Relaxed structures: P6/mmm LaGa2(10-12) on I-42d ZnSnSb2(100)

4 cells of LaGa2(10-12) on 2 of ZnSnSb2(100), with [14-5-3] along [010]; the film is strained by +4.0% and +2.9% in the plane and −2.6% along its normal. The learned potential PET-MAD placed the film on the substrate, for up to three pairs of terminations. DFT then relaxed up to 6 Å on each side of the interface, with the rest of the substrate held and the rest of the film rigid, and the same atoms of each slab alone.

The interface (56 Ga, 28 La, 56 Sb, 28 Sn and 28 Zn atoms), relaxed in r2SCAN+rVV10:
196
Lattice="12.5743 0 0 0 12.6159 0 0 0 48" pbc="T T F"
Sb 1.197 2.341 6.993
Sb 7.485 2.341 6.993
Sb 5.503 4.49 7.034
Sb 11.79 4.49 7.034
Sn 3.279 3.416 8.668
Sn 9.566 3.416 8.668
Sn 0.525 6.521 8.738
Sn 6.812 6.521 8.738
Zn 0.417 0.639 8.825
Zn 6.704 0.639 8.825
Zn 2.335 8.564 9.118
Zn 8.622 8.564 9.118
Sb 1.504 11.023 9.908
Sb 7.791 11.023 9.908
Sb 4.748 1.572 10.243
Sb 11.035 1.572 10.243
Sb 4.619 7.722 10.161
Sb 10.906 7.722 10.161
Sb 1.657 4.729 10.579
Sb 7.944 4.729 10.579
Sn 6.218 9.465 11.736
Sn 12.505 9.465 11.736
Zn 6.251 3.111 11.78
Zn 12.538 3.111 11.78
Sn 3.087 12.535 11.778
Sn 9.374 12.535 11.778
Zn 3.195 6.328 11.866
Zn 9.482 6.328 11.866
Sb 4.715 4.731 13.197
Sb 11.002 4.731 13.197
Sb 1.404 1.577 13.365
Sb 7.691 1.577 13.365
Sb 1.74 7.885 13.365
Sb 8.027 7.885 13.365
Sb 4.715 11.039 13.533
Sb 11.002 11.039 13.533
Zn 0 0 14.937
Zn 6.287 0 14.937
Sn 3.144 3.154 14.937
Sn 9.431 3.154 14.937
Sn 0 6.308 14.937
Sn 6.287 6.308 14.937
Zn 3.144 9.462 14.937
Zn 9.431 9.462 14.937
Sb 1.572 11.039 16.34
Sb 7.859 11.039 16.34
Sb 4.884 1.577 16.508
Sb 11.171 1.577 16.508
Sb 4.547 7.885 16.508
Sb 10.834 7.885 16.508
Sb 1.572 4.731 16.677
Sb 7.859 4.731 16.677
Sn 3.144 0 18.08
Sn 9.431 0 18.08
Zn 0 3.154 18.08
Zn 6.287 3.154 18.08
Zn 3.144 6.308 18.08
Zn 9.431 6.308 18.08
Sn 0 9.462 18.08
Sn 6.287 9.462 18.08
Sb 4.715 4.731 19.484
Sb 11.002 4.731 19.484
Sb 1.404 1.577 19.652
Sb 7.691 1.577 19.652
Sb 1.74 7.885 19.652
Sb 8.027 7.885 19.652
Sb 4.715 11.039 19.82
Sb 11.002 11.039 19.82
Zn 0 0 21.224
Zn 6.287 0 21.224
Sn 3.144 3.154 21.224
Sn 9.431 3.154 21.224
Sn 0 6.308 21.224
Sn 6.287 6.308 21.224
Zn 3.144 9.462 21.224
Zn 9.431 9.462 21.224
Sb 1.572 11.039 22.628
Sb 7.859 11.039 22.628
Sb 4.884 1.577 22.796
Sb 11.171 1.577 22.796
Sb 4.547 7.885 22.796
Sb 10.834 7.885 22.796
Sb 1.572 4.731 22.964
Sb 7.859 4.731 22.964
Sn 9.385 0.043 24.338
Sn 3.137 12.597 24.331
Zn 0.093 3.073 24.372
Zn 6.319 3.13 24.434
Zn 3.198 6.256 24.44
Zn 9.359 6.391 24.39
Sn 6.323 9.442 24.358
Sn 12.541 9.488 24.37
Sb 11.152 4.883 25.582
Sb 5.075 5.088 25.911
Sb 1.257 1.29 26.009
Sb 7.475 1.264 26
Sb 1.614 7.885 25.998
Sb 4.862 11.177 26.033
Sb 7.937 7.936 26.125
Sb 11.18 11.295 26.085
Sn 3.486 2.931 26.604
Sn 9.47 3.047 26.853
Zn 9.184 9.994 27.417
Zn 3.177 9.595 27.462
Sn 12.008 6.67 27.706
Sn 5.26 7.846 27.927
Sb 5.165 1.376 28.273
Sb 11.226 1.406 28.428
Sb 1.701 4.829 28.359
Sb 8.088 4.627 28.588
Zn 4.435 11.403 28.748
Zn 1.435 8.474 28.868
La 1.973 1.342 29.336
La 5.081 4.481 29.286
La 8.411 7.566 29.346
La 11.712 10.802 29.304
Ga 6.123 9.929 30.042
Ga 8.66 10.57 30.06
Ga 9.293 0.45 30.181
Ga 2.899 6.755 30.221
Ga 12.281 3.664 30.255
Ga 5.396 7.463 30.685
Ga 2.155 4.353 31.033
La 6.162 0.383 31.112
La 12.426 6.707 31.118
La 3.032 9.818 31.113
Ga 11.655 1.173 31.151
La 9.327 3.452 31.175
Ga 0.801 12.095 31.709
Ga 3.86 2.683 31.777
Ga 10.072 9.083 31.779
Ga 6.936 5.926 31.938
Ga 9.309 6.719 32.412
Ga 12.412 9.851 32.446
Ga 2.998 0.418 32.502
Ga 6.102 3.591 32.502
La 6.943 9.088 33.036
La 3.806 5.944 33.144
La 10.024 12.136 33.113
La 0.654 2.758 33.193
Ga 1.416 8.291 33.638
Ga 4.569 11.447 33.644
Ga 7.652 2.005 33.704
Ga 10.808 5.188 33.714
Ga 0.575 5.988 34.337
Ga 3.746 9.118 34.282
Ga 6.884 12.256 34.261
Ga 9.998 2.83 34.352
La 4.502 2.046 34.962
La 7.646 5.2 34.962
La 10.79 8.354 34.962
La 1.359 11.508 34.962
Ga 11.56 1.27 35.583
Ga 2.13 4.424 35.583
Ga 5.273 7.578 35.583
Ga 8.417 10.732 35.583
Ga 1.327 2.078 36.203
Ga 4.471 5.231 36.203
Ga 7.614 8.386 36.203
Ga 10.758 11.54 36.203
La 8.376 1.306 36.78
La 11.52 4.46 36.78
La 2.089 7.614 36.78
La 5.233 10.768 36.78
Ga 2.929 0.476 37.431
Ga 6.073 3.63 37.431
Ga 9.216 6.784 37.431
Ga 12.36 9.938 37.431
Ga 5.198 1.355 38.301
Ga 8.342 4.509 38.301
Ga 11.485 7.663 38.301
Ga 2.054 10.817 38.301
La 12.28 0.549 38.576
La 2.849 3.703 38.576
La 5.993 6.857 38.576
La 9.136 10.011 38.576
Ga 10.066 2.777 39.156
Ga 0.635 5.931 39.156
Ga 3.779 9.085 39.156
Ga 6.922 12.239 39.156
Ga 9.342 0.349 39.66
Ga 12.486 3.503 39.66
Ga 3.055 6.657 39.66
Ga 6.198 9.811 39.66
La 6.979 2.727 40.52
La 10.122 5.881 40.52
La 0.692 9.035 40.52
La 3.835 12.189 40.52
Ga 1.656 1.75 40.64
Ga 4.8 4.905 40.64
Ga 7.943 8.059 40.64
Ga 11.087 11.213 40.64
Ga 4.09 2.465 41.155
Ga 7.233 5.619 41.155
Ga 10.377 8.773 41.155
Ga 0.946 11.927 41.155

The strained slab of P6/mmm LaGa2(10-12) alone (56 Ga and 28 La atoms), relaxed in r2SCAN+rVV10:
84
Lattice="12.5743 0 0 0 12.6159 0 0 0 25.6" pbc="T T F"
La 2.138 1.339 6.935
La 5.281 4.494 6.934
La 8.425 7.648 6.935
La 11.567 10.801 6.934
Ga 9.237 0.519 7.657
Ga 12.381 3.671 7.657
Ga 2.95 6.827 7.658
Ga 6.093 9.981 7.658
Ga 11.738 1.165 7.824
Ga 2.307 4.319 7.825
Ga 5.45 7.474 7.826
Ga 8.594 10.627 7.822
La 6.274 0.335 8.537
La 9.419 3.488 8.537
La 12.561 6.641 8.537
La 3.131 9.796 8.537
Ga 4 2.624 8.987
Ga 7.143 5.778 8.987
Ga 10.288 8.931 8.986
Ga 0.857 12.084 8.986
Ga 3.096 0.376 9.87
Ga 6.24 3.53 9.87
Ga 9.384 6.684 9.87
Ga 12.526 9.839 9.873
La 0.802 2.677 10.491
La 3.945 5.831 10.491
La 7.089 8.985 10.491
La 10.232 12.139 10.491
Ga 7.899 1.861 10.868
Ga 11.042 5.015 10.869
Ga 1.612 8.168 10.867
Ga 4.756 11.322 10.867
Ga 10.135 2.772 11.72
Ga 0.705 5.926 11.721
Ga 3.848 9.081 11.722
Ga 6.992 12.235 11.721
La 4.663 1.96 12.29
La 7.806 5.114 12.29
La 10.95 8.268 12.29
La 1.519 11.422 12.29
Ga 11.721 1.184 12.911
Ga 2.29 4.338 12.911
Ga 5.434 7.492 12.911
Ga 8.577 10.646 12.911
Ga 1.487 1.992 13.531
Ga 4.631 5.146 13.531
Ga 7.774 8.3 13.531
Ga 10.918 11.454 13.531
La 8.536 1.22 14.108
La 11.68 4.374 14.108
La 2.249 7.528 14.108
La 5.393 10.682 14.108
Ga 3.089 0.391 14.759
Ga 6.233 3.545 14.759
Ga 9.376 6.699 14.759
Ga 12.52 9.853 14.759
Ga 5.358 1.269 15.629
Ga 8.502 4.423 15.629
Ga 11.645 7.577 15.629
Ga 2.215 10.731 15.629
La 12.44 0.463 15.905
La 3.01 3.617 15.905
La 6.153 6.771 15.905
La 9.297 9.925 15.905
Ga 10.226 2.691 16.484
Ga 0.795 5.845 16.484
Ga 3.939 8.999 16.484
Ga 7.083 12.153 16.484
Ga 9.502 0.263 16.988
Ga 0.071 3.417 16.988
Ga 3.215 6.571 16.988
Ga 6.359 9.725 16.988
La 7.139 2.641 17.848
La 10.283 5.795 17.848
La 0.852 8.949 17.848
La 3.996 12.103 17.848
Ga 1.816 1.665 17.968
Ga 4.96 4.819 17.968
Ga 8.104 7.973 17.968
Ga 11.247 11.127 17.968
Ga 4.25 2.379 18.483
Ga 7.394 5.533 18.483
Ga 10.537 8.687 18.483
Ga 1.106 11.841 18.483

The interface (56 Ga, 28 La, 56 Sb, 28 Sn and 28 Zn atoms), relaxed in r2SCAN+rVV10:
196
Lattice="12.5743 0 0 0 12.6159 0 0 0 48" pbc="T T F"
Sb 1.197 2.341 6.86
Sb 7.485 2.341 6.86
Sb 5.503 4.49 6.902
Sb 11.79 4.49 6.902
Sn 3.279 3.416 8.536
Sn 9.566 3.416 8.536
Sn 0.525 6.521 8.605
Sn 6.812 6.521 8.605
Zn 0.417 0.639 8.692
Zn 6.704 0.639 8.692
Zn 2.335 8.564 8.986
Zn 8.622 8.564 8.986
Sb 1.504 11.023 9.776
Sb 7.791 11.023 9.776
Sb 4.619 7.722 10.028
Sb 10.906 7.722 10.028
Sb 4.748 1.572 10.11
Sb 11.035 1.572 10.11
Sb 1.657 4.729 10.446
Sb 7.944 4.729 10.446
Zn 6.251 3.111 11.648
Zn 12.538 3.111 11.648
Sn 6.218 9.465 11.603
Sn 12.505 9.465 11.603
Sn 3.087 12.535 11.645
Sn 9.374 12.535 11.645
Zn 3.195 6.328 11.733
Zn 9.482 6.328 11.733
Sb 4.715 4.731 13.064
Sb 11.002 4.731 13.064
Sb 1.404 1.577 13.232
Sb 7.691 1.577 13.232
Sb 1.74 7.885 13.232
Sb 8.027 7.885 13.232
Sb 4.715 11.039 13.401
Sb 11.002 11.039 13.401
Zn 0 0 14.804
Zn 6.287 0 14.804
Sn 3.144 3.154 14.804
Sn 9.431 3.154 14.804
Sn 0 6.308 14.804
Sn 6.287 6.308 14.804
Zn 3.144 9.462 14.804
Zn 9.431 9.462 14.804
Sb 1.572 11.039 16.208
Sb 7.859 11.039 16.208
Sb 4.884 1.577 16.376
Sb 11.171 1.577 16.376
Sb 4.547 7.885 16.376
Sb 10.834 7.885 16.376
Sb 1.572 4.731 16.544
Sb 7.859 4.731 16.544
Sn 3.144 0 17.948
Sn 9.431 0 17.948
Zn 0 3.154 17.948
Zn 6.287 3.154 17.948
Zn 3.144 6.308 17.948
Zn 9.431 6.308 17.948
Sn 0 9.462 17.948
Sn 6.287 9.462 17.948
Sb 4.715 4.731 19.351
Sb 11.002 4.731 19.351
Sb 1.404 1.577 19.52
Sb 7.691 1.577 19.52
Sb 1.74 7.885 19.52
Sb 8.027 7.885 19.52
Sb 4.715 11.039 19.688
Sb 11.002 11.039 19.688
Zn 0 0 21.091
Zn 6.287 0 21.091
Sn 3.144 3.154 21.091
Sn 9.431 3.154 21.091
Sn 0 6.308 21.091
Sn 6.287 6.308 21.091
Zn 3.144 9.462 21.091
Zn 9.431 9.462 21.091
Sb 1.572 11.039 22.495
Sb 7.859 11.039 22.495
Sb 4.884 1.577 22.663
Sb 11.171 1.577 22.663
Sb 4.547 7.885 22.663
Sb 10.834 7.885 22.663
Sb 1.572 4.731 22.831
Sb 7.859 4.731 22.831
Zn 12.522 3.195 24.119
Zn 6.317 3.144 24.236
Zn 3.133 6.304 24.192
Zn 9.299 6.396 24.218
Sn 3.192 12.538 24.229
Sn 6.378 9.429 24.259
Sn 12.523 9.562 24.306
Sn 9.501 12.53 24.315
Sb 10.89 4.716 25.418
Sb 1.125 1.344 25.535
Sb 4.756 4.83 25.616
Sb 7.768 1.611 25.815
Sb 1.776 7.917 25.774
Sb 7.989 7.815 26.044
Sb 4.76 10.923 26.028
Sb 10.852 10.864 26.246
Sn 2.841 3.146 26.77
Sn 12.247 6.555 27.053
Zn 6.32 0.028 27.314
Sn 9.703 3.041 27.36
Sn 5.616 6.944 27.395
Zn 3.449 9.065 27.47
Zn 0.027 12.492 27.458
Zn 9.883 7.415 27.966
Sb 4.014 1.101 28.32
Sb 1.046 4.509 28.518
Ga 11.711 2.511 29.126
Ga 2.094 11.935 29.15
Sb 8.338 12.407 29.212
Ga 5.312 9.012 29.322
Sb 5.75 3.637 29.389
Ga 8.645 6.098 29.734
Ga 2.938 9.693 29.922
Ga 12.571 0.339 30.044
Ga 9.419 3.638 30.006
Ga 6.172 6.558 30.025
La 8.343 9.158 30.336
La 11.618 5.883 30.492
La 2.339 2.59 30.609
La 5.325 11.965 30.574
Ga 7.757 1.894 31.063
Ga 1.397 8.208 31.234
Ga 10.923 11.366 31.26
Ga 4.57 5.065 31.388
Ga 11.626 8.991 31.772
Ga 2.171 5.857 31.873
Ga 8.539 12.108 31.965
Ga 5.444 2.662 32.053
La 10.86 1.869 32.266
La 4.514 8.153 32.342
La 1.449 11.264 32.308
La 7.669 4.948 32.392
Ga 9.949 7.355 32.771
Ga 3.737 0.988 32.922
Ga 6.862 10.441 32.917
Ga 0.617 4.219 32.98
Ga 10.872 5.065 33.627
Ga 1.457 1.905 33.681
Ga 7.772 8.239 33.732
Ga 4.652 11.392 33.776
La 6.941 1.057 34.242
La 0.605 7.396 34.223
La 10.064 10.507 34.215
La 3.748 4.239 34.277
Ga 12.484 0.342 34.882
Ga 9.34 3.496 34.882
Ga 6.196 6.65 34.882
Ga 3.053 9.804 34.882
Ga 10.143 1.15 35.502
Ga 6.999 4.304 35.502
Ga 3.856 7.458 35.502
Ga 0.712 10.612 35.502
La 3.086 0.377 36.121
La 12.517 3.531 36.121
La 9.373 6.685 36.121
La 6.229 9.839 36.121
Ga 5.426 2.734 36.74
Ga 2.283 5.888 36.74
Ga 11.714 9.042 36.74
Ga 8.57 12.196 36.74
Ga 6.245 0.404 37.41
Ga 3.102 3.558 37.41
Ga 12.533 6.712 37.41
Ga 9.389 9.866 37.41
La 8.58 2.737 37.838
La 5.436 5.891 37.838
La 2.293 9.045 37.838
La 11.724 12.199 37.838
Ga 1.518 1.968 38.599
Ga 10.948 5.122 38.599
Ga 7.805 8.276 38.599
Ga 4.661 11.43 38.599
Ga 11.711 2.733 39.219
Ga 8.567 5.887 39.219
Ga 5.423 9.041 39.219
Ga 2.28 12.195 39.219
La 4.627 1.937 39.81
La 1.484 5.091 39.81
La 10.914 8.245 39.81
La 7.771 11.399 39.81
Ga 10.071 1.087 40.537
Ga 6.927 4.241 40.537
Ga 3.784 7.395 40.537
Ga 0.64 10.549 40.537
Ga 7.55 1.709 40.686
Ga 4.406 4.863 40.686
Ga 1.262 8.017 40.686
Ga 10.693 11.171 40.686
La 0.468 0.914 41.296
La 9.899 4.068 41.296
La 6.755 7.222 41.296
La 3.611 10.376 41.296

The strained slab of P6/mmm LaGa2(10-12) alone (56 Ga and 28 La atoms), relaxed in r2SCAN+rVV10:
84
Lattice="12.5743 0 0 0 12.6159 0 0 0 25.6" pbc="T T F"
Ga 2.88 0.141 7.065
Ga 12.312 3.295 7.067
Ga 9.168 6.449 7.067
Ga 6.023 9.603 7.066
Ga 0.446 0.854 7.598
La 2.653 3.061 7.634
Ga 9.878 4.009 7.601
La 12.084 6.215 7.634
Ga 6.734 7.163 7.601
La 8.939 9.37 7.634
Ga 3.589 10.316 7.598
La 5.796 12.523 7.634
Ga 8.128 2.256 8.567
Ga 4.984 5.41 8.567
Ga 1.841 8.564 8.567
Ga 11.272 11.718 8.567
Ga 5.704 2.976 9.069
Ga 2.561 6.13 9.069
Ga 11.991 9.284 9.069
Ga 8.847 12.438 9.069
La 11.054 2.034 9.671
La 7.91 5.189 9.671
La 4.766 8.343 9.671
La 1.623 11.497 9.671
Ga 3.983 1.246 9.907
Ga 0.84 4.4 9.908
Ga 10.271 7.555 9.908
Ga 7.127 10.709 9.908
Ga 1.748 2.159 10.864
Ga 11.177 5.311 10.859
Ga 8.033 8.465 10.859
Ga 4.891 11.621 10.863
La 7.159 1.283 11.417
La 4.016 4.438 11.418
La 0.872 7.591 11.416
La 10.303 10.746 11.417
Ga 0.148 0.552 12.071
Ga 9.579 3.707 12.071
Ga 6.435 6.861 12.071
Ga 3.292 10.015 12.071
Ga 10.382 1.36 12.691
Ga 7.238 4.514 12.691
Ga 4.095 7.668 12.691
Ga 0.951 10.822 12.691
La 3.325 0.588 13.31
La 0.181 3.742 13.31
La 9.612 6.895 13.31
La 6.468 10.049 13.31
Ga 5.665 2.944 13.929
Ga 2.522 6.098 13.929
Ga 11.952 9.252 13.929
Ga 8.809 12.406 13.929
Ga 6.484 0.615 14.599
Ga 3.341 3.769 14.599
Ga 0.197 6.923 14.599
Ga 9.628 10.077 14.599
La 8.819 2.947 15.027
La 5.675 6.101 15.027
La 2.532 9.255 15.027
La 11.962 12.409 15.027
Ga 1.756 2.178 15.788
Ga 11.187 5.332 15.788
Ga 8.044 8.486 15.788
Ga 4.9 11.64 15.788
Ga 11.949 2.943 16.408
Ga 8.806 6.097 16.408
Ga 5.662 9.251 16.408
Ga 2.519 12.405 16.408
La 4.866 2.147 16.999
La 1.722 5.301 16.999
La 11.153 8.455 16.999
La 8.01 11.609 16.999
Ga 10.31 1.297 17.726
Ga 7.166 4.451 17.726
Ga 4.022 7.605 17.726
Ga 0.879 10.759 17.726
Ga 7.788 1.92 17.875
Ga 4.645 5.074 17.875
Ga 1.501 8.228 17.875
Ga 10.932 11.382 17.875
La 0.707 1.124 18.485
La 10.137 4.278 18.485
La 6.994 7.432 18.485
La 3.85 10.586 18.485
